Relaxed structures: amorphous SiO2/HfO2 with an oxide layer of 75% Y and 25% Zr

Each slab has the added oxide between SiO2 below and HfO2 above. Learned potentials melted, quenched and relaxed it. DFT then relaxed only its middle, for up to 12 steps.

A slab (Hf24O109Si24Y6Zr2), relaxed in r2SCAN:
165
Lattice="10.5 0 0 0 10.5 0 0 0 29" pbc="T T F"
O 4.651 5.591 5.138
O 7.371 4.934 5.165
O 1.428 1.684 5.413
O 9.384 2.866 5.407
O 2.756 3.813 5.374
O 6.246 7.569 5.352
O 9.777 0.232 5.677
Si 6.162 5.963 5.655
O 4.251 1.66 5.839
Si 10.389 1.69 5.981
O 6.855 2.518 6.017
Si 8.045 3.649 5.994
Si 3.29 5.213 5.956
O 2.093 6.323 5.968
O 6.211 10.37 5.978
Si 2.782 2.344 6.061
O 8.3 8.687 6.125
O 0.492 8.458 6.316
Si 6.706 8.83 6.298
Si 5.757 1.38 6.453
Si 9.676 9.382 6.561
Si 1.117 7.121 7.007
O 6.214 5.723 7.26
O 8.59 4.231 7.434
O 3.717 4.89 7.486
O 10.267 6.33 7.493
O 10.495 1.789 7.613
O 2.528 2.356 7.68
O 6.161 8.542 7.795
O 5.701 1.542 8.065
O 9.468 9.701 8.132
O 0.676 4.146 8.297
Si 9.78 4.975 8.259
Si 5.046 5.304 8.292
O 2.06 7.514 8.278
Si 1.121 2.605 8.454
O 5.621 4.007 9.101
Si 5.337 8.259 9.141
O 4.868 6.642 9.277
O 3.879 9.014 9.31
O 1.271 9.927 9.304
Si 5.621 2.392 9.445
Si 2.291 8.675 9.38
Si 10.108 9.911 9.574
O 9.22 5.535 9.656
O 1.546 2.305 10.003
O 9.328 0.624 10.225
O 4.221 2.056 10.199
O 6.83 1.809 10.341
O 9.007 3.133 10.288
O 3.105 4.469 10.322
O 6.273 8.675 10.375
O 9.982 8.634 10.591
Si 2.926 2.917 10.658
Si 8.373 1.778 10.889
O 1.979 7.927 10.87
Si 8.894 4.611 10.968
Y 3.527 6.239 11.351
O 7.48 4.928 11.641
Si 0.602 8.423 11.74
O 10.091 4.723 12.019
Si 6.189 8.529 12
O 2.886 2.816 12.335
O 5.095 7.379 12.314
O 1.03 9.858 12.35
O 8.455 1.652 12.472
O 5.837 9.955 12.648
O 7.504 7.923 12.711
O 4.595 4.815 12.934
O 2.132 5.386 12.923
O 0.133 7.495 12.949
Si 3.16 4.179 13.244
Y 6.591 5.819 13.303
Hf 0.164 5.51 13.728
O 5.185 1.586 13.897
Si 1.021 10.364 13.903
O 1.103 1.474 14.007
Si 5.965 0.179 14.102
Zr 3.231 1.475 14.422
O 8.744 6.024 14.405
Y 8.783 8.332 14.387
Y 9.133 1.714 14.457
O 2.466 9.947 14.55
O 10.167 9.971 14.649
O 7.475 0.091 14.738
O 2.989 3.606 14.754
O 10.242 3.743 14.814
O 5.191 9.891 15.305
O 7.682 2.989 15.495
O 6.38 5.434 15.577
O 0.885 5.896 15.567
Hf 8.544 4.619 15.976
O 7.413 8.144 16.008
O 3.549 1.594 16.267
Y 4.816 3.977 16.348
Zr 1.217 4.142 16.452
Y 3.388 9.274 16.517
O 4.467 7.455 16.928
Hf 6.828 9.9 16.875
O 2.939 5.002 17.078
Hf 6.469 6.758 17.253
O 9.959 4.076 17.413
O 8.399 0.289 17.564
O 8.046 5.587 17.736
O 5.053 10.41 17.91
O 2.241 10.418 17.952
O 1.889 2.799 18.054
O 5.15 2.768 18.064
O 5.276 5.356 18.138
O 1.791 7.786 18.203
Hf 3.549 1.526 18.424
Hf 3.347 6.523 18.418
O 6.611 8.435 18.413
O 7.804 2.679 19.042
Hf 8.881 4.303 19.323
Hf 8.809 1.009 19.429
Hf 1.87 9.302 19.541
O 3.85 8.134 19.624
O 10.224 2.521 19.721
Hf 5.256 4.021 19.693
Hf 5.368 9.422 19.708
O 3.529 2.769 20.021
Hf 1.484 3.326 19.993
O 0.258 4.995 20.029
O 3.595 5.285 20.038
O 0.136 10.313 19.989
O 3.587 0.099 20.077
O 7.073 0.07 20.101
O 7.054 4.958 20.133
O 1.837 1.615 21.712
O 5.331 1.614 21.706
O 8.84 1.617 21.704
O 1.837 6.864 21.708
O 5.334 6.865 21.708
O 8.838 6.868 21.706
O 1.835 4.342 21.902
O 5.332 4.343 21.897
O 8.834 4.345 21.899
O 1.837 9.591 21.9
O 5.333 9.593 21.904
O 8.837 9.597 21.9
Hf 0.088 0.213 22.193
Hf 3.584 0.211 22.197
Hf 7.085 0.21 22.191
Hf 0.084 5.462 22.192
Hf 3.583 5.463 22.193
Hf 7.083 5.462 22.191
Hf 1.834 2.878 23.294
Hf 5.333 2.877 23.287
Hf 8.834 2.876 23.287
Hf 1.835 8.127 23.291
Hf 5.334 8.126 23.292
Hf 8.836 8.129 23.288
O 0.085 1.587 23.663
O 3.586 1.588 23.666
O 7.085 1.587 23.657
O 0.082 4.028 23.717
O 3.584 4.029 23.719
O 7.081 4.026 23.713
O 0.085 6.839 23.66
O 3.584 6.837 23.663
O 7.086 6.837 23.66
O 0.085 9.28 23.718
O 3.583 9.278 23.724
O 7.085 9.278 23.717

A slab (Hf24O109Si24Y6Zr2), relaxed in r2SCAN:
165
Lattice="10.5 0 0 0 10.5 0 0 0 30" pbc="T T F"
O 0.847 8.879 5.498
O 0.932 1.259 5.714
O 0.265 6.257 5.825
O 2.784 7.264 5.84
Si 1.23 7.497 6.268
Si 0.783 10.255 6.349
O 1.045 3.868 6.419
O 8.918 4.305 6.487
O 5.348 8.243 6.45
O 4.71 5.647 6.578
Si 10.377 4.962 6.732
Si 4.135 7.156 6.697
Si 1.398 2.364 6.843
O 9.794 10.191 6.945
O 8.168 1.87 7.069
O 2.973 2.084 7.144
O 4.761 0.127 7.234
O 6.418 3.913 7.265
Si 7.937 3.423 7.442
O 7.31 9.97 7.45
O 2.071 10.156 7.367
Si 5.804 9.42 7.518
Si 8.584 0.428 7.692
Si 3.33 0.616 7.774
Si 5.347 4.935 7.894
O 1.03 7.616 7.897
O 0.608 2.029 8.224
O 10.328 5.417 8.294
O 3.703 7.353 8.256
O 4.253 4.157 8.803
O 5.888 6.121 8.916
O 8.192 3.64 9.015
O 5.713 8.797 9.022
Si 0.256 6.779 9.063
O 9.165 0.664 9.214
Si 4.938 7.411 9.312
O 3.46 0.611 9.381
Si 10.482 1.541 9.63
O 9.351 7.378 9.668
O 1.206 6.448 10.319
Si 4.086 3.877 10.399
O 1.117 0.777 10.51
O 10.165 2.856 10.515
Si 8.743 3.637 10.526
Si 2.699 1.086 10.7
O 2.929 2.748 10.773
O 4.315 7.512 10.763
O 5.492 3.447 11.014
O 8.846 5.149 11.027
Si 8.843 6.773 11.114
O 3.564 5.091 11.363
O 7.851 2.702 11.5
O 7.363 7.183 11.579
Si 0.946 6.453 11.952
Si 3.785 6.615 11.981
O 3.252 0.481 12.069
Si 6.38 2.684 12.146
O 10.02 7.237 12.162
O 5.745 1.219 12.373
O 2.346 7.152 12.5
O 0.771 5.027 12.614
O 5.052 6.704 12.999
Y 2.213 3.574 13.105
Si 6.662 7.277 13.059
Si 4.389 0.848 13.24
O 6.702 8.789 13.496
O 6.419 3.469 13.553
O 3.825 2.196 13.951
O 7.201 6.221 14.143
O 3.137 5.057 14.273
O 4.648 10.184 14.284
O 9.133 9.571 14.806
O 1.454 9.342 14.939
O 1.475 2.789 14.994
O 7.364 1.424 15.092
Si 6.849 2.948 15.088
Y 5.112 5.554 15.107
Zr 7.174 9.78 15.172
O 8.121 3.866 15.519
Si 0.011 9.46 15.644
Y 9.973 2.636 15.87
O 5.474 3.377 15.883
Y 1.923 6.019 15.948
Y 3.34 9.507 15.908
Y 8.445 6.138 16.044
O 4.188 7.432 16.025
Zr 3.25 2.759 16.082
O 7.231 7.995 16.239
O 10.495 0.473 16.423
O 0.082 4.769 16.384
O 10.437 7.938 16.415
O 3.769 0.962 16.636
O 3.491 4.692 16.791
O 6.421 5.728 17.043
O 6.189 10.066 16.999
Hf 5.636 7.834 17.564
O 1.367 2.638 17.925
O 9.379 2.63 18.115
O 1.487 6.226 18.127
O 1.466 9.561 18.132
O 6.523 2.571 18.172
O 4.041 2.697 18.21
O 9.288 6.156 18.235
O 4.191 9.318 18.182
Hf 5.249 0.9 18.25
Hf 5.288 4.383 18.255
O 9.39 9.597 18.367
Hf 0.213 0.78 18.504
Hf 0.197 4.438 18.487
O 4.538 6.319 18.543
Hf 0.182 7.914 18.544
O 6.949 7.877 19.238
O 6.856 0.65 19.638
Hf 7.946 2.588 19.603
Hf 2.715 2.653 19.727
O 6.86 4.526 19.65
Hf 2.865 9.528 19.728
Hf 8.006 6.143 19.787
Hf 2.941 6.221 19.752
Hf 8.031 9.574 19.784
O 1.636 0.89 19.913
O 1.63 4.391 19.883
O 1.594 7.865 20
O 4.156 0.837 20.067
O 4.145 4.344 20.148
O 9.365 4.372 20.131
O 9.358 0.93 20.15
O 9.364 7.825 20.238
O 4.056 7.92 20.343
O 2.975 2.63 21.843
O 8.223 2.628 21.84
O 2.97 6.121 21.846
O 8.22 6.121 21.847
O 2.974 9.62 21.847
O 8.222 9.618 21.845
O 0.248 2.624 22.04
O 5.499 2.623 22.035
O 0.246 6.123 22.049
O 5.497 6.122 22.043
O 0.248 9.621 22.043
O 5.498 9.622 22.04
Hf 4.386 0.873 22.329
Hf 9.636 0.873 22.327
Hf 4.382 4.372 22.328
Hf 9.633 4.372 22.332
Hf 4.383 7.87 22.33
Hf 9.633 7.872 22.336
Hf 1.72 2.623 23.427
Hf 6.97 2.623 23.424
Hf 1.719 6.121 23.432
Hf 6.968 6.121 23.43
Hf 1.719 9.621 23.431
Hf 6.968 9.621 23.428
O 3.013 0.875 23.799
O 8.262 0.875 23.794
O 3.011 4.372 23.802
O 8.262 4.371 23.804
O 3.01 7.871 23.8
O 8.26 7.872 23.806
O 0.573 0.873 23.854
O 5.823 0.874 23.853
O 0.57 4.371 23.859
O 5.821 4.371 23.853
O 0.57 7.874 23.863
O 5.82 7.873 23.856
